Relaxed surfaces of TaSc3S7 (R-3)

Miller indices refer to the conventional cell with roughly a = 9.7 Å, c = 17.3 Å. A slab's termination, or an adsorbate's site, needn't be the most stable one. Unless it was free, the lattice is the bulk crystal's, which may come from another functional.

A (10-14) slab (42 S, 18 Sc and 6 Ta atoms), relaxed in r2SCAN:
66
Lattice="9.6933 0 0 0 12.6184 0 0 0 26.8441" pbc="T T F"
S 5.551 1.946 7.433
S 9.05 0.738 7.928
S 3.277 6.167 8.214
Sc 4.352 3.895 8.266
S 2.825 12.444 8.379
Sc 7.744 2.724 8.626
S 0.153 3.886 8.958
S 6.09 11.236 8.966
S 6.344 5.108 9.062
Sc 1.255 1.794 9.188
Ta 4.855 0.592 9.511
S 0.02 10.069 9.46
Ta 4.831 6.773 9.756
Sc 8.274 12.122 9.901
S 3.494 2.665 10.116
S 3.574 8.92 10.112
Sc 2.078 11.105 10.374
S 6.834 1.557 10.608
S 6.821 8.045 10.57
S 0.622 0.51 11.298
S 0.755 6.833 11.317
Sc 5.482 10.161 11.297
Sc 9.099 8.923 11.574
S 4.095 12.241 11.578
S 4.21 5.872 11.777
S 7.767 11.082 12.319
S 7.664 4.905 12.358
Sc 2.755 7.973 12.471
S 1.363 10.159 12.773
Sc 6.365 7.049 12.943
S 1.231 3.716 12.953
S 4.84 2.613 13.439
Ta 0 5.796 13.422
S 4.853 8.979 13.405
Ta 0 12.105 13.422
Sc 3.329 4.543 13.901
S 8.463 7.876 13.891
S 8.33 1.434 14.071
Sc 6.939 3.62 14.373
S 1.927 0.511 14.525
S 2.03 6.687 14.486
S 5.483 5.721 15.067
Sc 0.594 2.669 15.271
S 5.598 11.97 15.266
Sc 4.211 1.431 15.547
S 8.938 4.76 15.527
S 9.071 11.082 15.546
S 2.859 10.036 16.236
S 2.872 3.548 16.274
Sc 7.616 0.488 16.47
S 6.119 2.673 16.732
S 6.199 8.927 16.728
Sc 1.42 12.089 16.943
Ta 4.862 4.819 17.088
Ta 4.838 11.001 17.333
S 9.673 1.523 17.384
Sc 8.439 9.799 17.656
S 3.35 6.484 17.782
S 3.603 0.357 17.878
S 9.54 7.706 17.886
Sc 1.949 8.868 18.218
S 6.868 11.767 18.465
S 6.416 5.425 18.63
Sc 5.341 7.697 18.578
S 0.643 10.855 18.916
S 4.142 9.646 19.411

A (01-12) slab (28 S, 12 Sc and 4 Ta atoms), relaxed in r2SCAN:
44
Lattice="8.0786 0 0 0 9.6933 0 0 0 26.995" pbc="T T F"
S 1.233 1.081 6.738
Sc 1.159 8.899 8.155
S 7.362 3.418 8.381
S 3.5 8.259 8.412
Sc 1.652 2.361 8.716
S 0.328 6.687 9.055
S 4.139 1.976 9.18
Sc 2.75 6.389 9.828
S 5.193 5.492 10.061
S 1.203 0.499 10.208
Ta 7.584 4.711 10.167
Ta 3.701 0.047 10.533
S 1.833 4.141 10.677
S 5.912 8.965 10.834
Sc 4.334 3.412 11.371
S 6.83 2.903 11.765
S 2.813 7.746 11.79
Sc 5.145 6.909 12.339
S 3.683 1.282 12.557
S 7.559 6.157 12.563
Sc 6.19 0.628 12.992
S 4.377 4.798 13.438
S 0.464 0.048 13.557
Sc 6.729 4.219 14.003
S 1.157 3.565 14.438
S 5.361 8.383 14.431
Sc 7.774 7.631 14.656
S 6.09 1.943 15.23
S 2.028 6.794 15.205
Sc 0.506 1.434 15.624
S 7.007 5.575 16.161
S 3.007 0.706 16.318
Ta 1.14 4.8 16.461
Ta 5.335 0.135 16.828
S 3.638 4.348 16.787
S 7.726 9.048 16.934
Sc 2.09 8.151 17.167
S 0.701 2.87 17.815
S 4.513 7.853 17.94
Sc 3.189 2.486 18.279
S 5.557 1.428 18.614
S 1.341 6.281 18.583
Sc 3.682 5.641 18.84
S 3.608 3.765 20.257

A (3-1-24) slab (56 S, 24 Sc and 8 Ta atoms), relaxed in r2SCAN:
88
Lattice="8.0786 0 0 -3.552 22.8571 0 0 0 22.8773" pbc="T T F"
S 4 22.693 6.794
S 4.318 6.408 7.035
S -0.23 16.523 7.225
S 1.417 13.023 7.255
S 3.141 1.621 7.428
S 3.091 9.554 7.405
S -1.84 19.451 7.392
S 0.08 8.155 7.509
S 2.852 18.085 7.498
Sc 5.501 0.807 7.572
Sc 3.687 4.124 7.633
S -1.565 11.411 7.585
S 1.157 20.986 7.619
S 6.225 3.27 7.729
S 1.403 5.037 7.726
Sc 0.897 10.721 7.727
S 4.785 14.648 7.656
Sc 5.385 17.03 7.697
Sc -0.788 13.743 7.771
Sc 3.732 20.539 7.761
Ta 2.37 7.426 7.883
Ta 0.328 18.708 7.862
Sc 2.906 1.436 9.943
Sc -0.303 8.162 9.972
Sc 6.159 11.317 10.01
S 5.446 0.845 10.071
Ta 6.294 3.295 10.063
S 5.453 8.913 10.143
Ta 4.592 14.482 10.11
S 2.279 15.494 10.114
S 5.34 17.001 10.099
Sc 3.062 17.897 10.085
S 0.442 18.641 10.134
S 0.48 2.453 10.165
S 3.851 3.889 10.158
Sc 1.449 4.9 10.228
S 6.976 5.573 10.239
S 2.215 7.334 10.2
S 3.788 12.291 10.245
S -1.18 13.838 10.239
S 3.572 20.369 10.185
S 0.579 10.572 10.304
Sc 1.206 21.226 10.303
S -1.263 21.897 10.293
S 3.002 1.441 12.632
S 6.211 3.16 12.573
S -0.186 8.158 12.639
Sc 5.341 8.832 12.649
S 4.501 14.692 12.585
Sc 2.032 15.363 12.574
S 4.418 22.751 12.638
S 1.337 4.819 12.734
S 4.575 6.397 12.677
S 2.938 9.843 12.719
S 6.31 11.279 12.712
S -0.334 16.22 12.692
S 2.796 17.948 12.743
Ta 0.496 10.437 12.814
S 1.344 12.887 12.806
Sc 0.176 18.692 12.793
S -2.102 19.588 12.778
S 0.959 21.095 12.763
Ta -1.354 22.107 12.767
Sc 0.631 2.415 12.867
Sc 7.093 5.57 12.905
Sc 3.884 12.296 12.935
Ta 4.42 6.306 14.994
Ta 2.91 17.881 15.015
S 0.565 10.462 15.148
Sc -0.494 16.05 15.116
Sc 4.026 22.846 15.106
Sc 5.893 3.011 15.15
S 5.387 8.695 15.152
Sc 3.103 9.608 15.244
Sc -2.147 19.559 15.18
S -1.547 21.941 15.221
S 0.277 2.321 15.293
Sc 1.289 12.925 15.305
S 2.08 15.603 15.258
S 6.71 5.577 15.369
S 3.649 12.111 15.45
S 0.386 18.504 15.379
S 3.699 4.178 15.472
S 5.078 17.138 15.485
S 5.373 0.709 15.623
S 3.468 20.066 15.652
S 2.472 7.324 15.842
S -0.762 13.896 16.083

A (11-20) slab (42 S, 18 Sc and 6 Ta atoms), relaxed in r2SCAN:
66
Lattice="8.0786 0 0 -3.552 12.1082 0 0 0 30.2537" pbc="T T F"
S 2.024 5.481 7.132
Sc 3.77 4.482 8.371
S -1.104 7.367 8.369
S 4.816 10.334 8.749
S 6.237 4.08 8.842
Sc 1.362 6.974 8.912
S 5.863 0.396 9.426
S 3.922 6.545 9.789
Sc -1.142 9.589 9.776
S 3.107 3.029 10.172
Ta 6.265 6.029 10.183
S 1.31 9.104 10.172
Ta 4.29 11.823 10.473
Sc 5.544 2.41 10.757
S 0.557 5.664 10.903
S -1.362 11.679 11.096
S -0.114 1.962 11.471
S -1.779 8.103 11.708
Sc 3.029 5.019 11.753
S 5.551 4.68 12.192
Sc 0.759 7.852 12.33
S 3.636 10.753 12.41
S 3.043 7.209 13.105
Sc -2.021 10.277 13.108
S 4.759 1.276 13.156
Sc 7.283 1.013 13.688
S 0.477 10.04 13.809
S 2.358 3.938 13.866
S -0.037 6.488 14.376
S 1.681 0.364 14.532
Sc 4.843 3.589 14.456
Ta 4.039 0 15.127
S -0.866 3.046 15.062
Ta 2.263 6.054 15.127
S 5.392 9.063 15.192
S 2.845 11.745 15.722
Sc -0.317 8.52 15.798
S 4.563 5.62 15.878
S 4.049 2.069 16.445
S 2.169 8.17 16.388
Sc -2.756 11.095 16.566
Sc 6.548 1.831 17.146
S 1.483 4.899 17.149
S -0.233 10.832 17.097
S 0.891 1.356 17.844
Sc 3.767 4.257 17.924
S -1.024 7.429 18.062
S 6.306 4.005 18.545
Sc 1.497 7.089 18.501
S 4.641 10.146 18.783
S 5.889 0.429 19.158
S 3.97 6.445 19.351
Sc -1.017 9.698 19.496
Ta 0.237 0.286 19.781
S 3.216 3.005 20.082
Ta -1.738 6.079 20.071
S 1.42 9.079 20.082
Sc 5.669 2.52 20.477
S 0.605 5.563 20.465
S -1.337 11.713 20.827
Sc 3.164 5.134 21.342
S -1.71 8.029 21.412
S -0.289 1.774 21.505
S 5.63 4.742 21.885
Sc 0.757 7.627 21.883
S 2.503 6.627 23.122
